Relaxed crystal structures

CaCdSi2As4 (I-4), relaxed in r2SCAN:
{"group": "I-4", "cell": {"a": 6.395, "c": 9.658}, "sites": [["Ca", "2a", 0, 0, 0], ["Cd", "2c", 0, 0.5, 0.25], ["Si", "2b", 0, 0, 0.5], ["Si", "2d", 0, 0.5, 0.75], ["As", "8g", 0.1914, 0.2412, 0.629]]}

MgCdSi2Sb4 (I-4), relaxed in r2SCAN:
{"group": "I-4", "cell": {"a": 6.366, "c": 11.945}, "sites": [["Mg", "2a", 0, 0, 0], ["Cd", "2c", 0, 0.5, 0.25], ["Si", "2b", 0, 0, 0.5], ["Si", "2d", 0, 0.5, 0.75], ["Sb", "8g", 0.22, 0.2511, 0.6241]]}

MgSiN2 (I-42d), relaxed in r2SCAN:
{"group": "I-42d", "cell": {"a": 4.592, "c": 8.012}, "sites": [["Mg", "4a", 0, 0, 0], ["Si", "4b", 0, 0, 0.5], ["N", "8d", 0.3126, 0.25, 0.125]]}
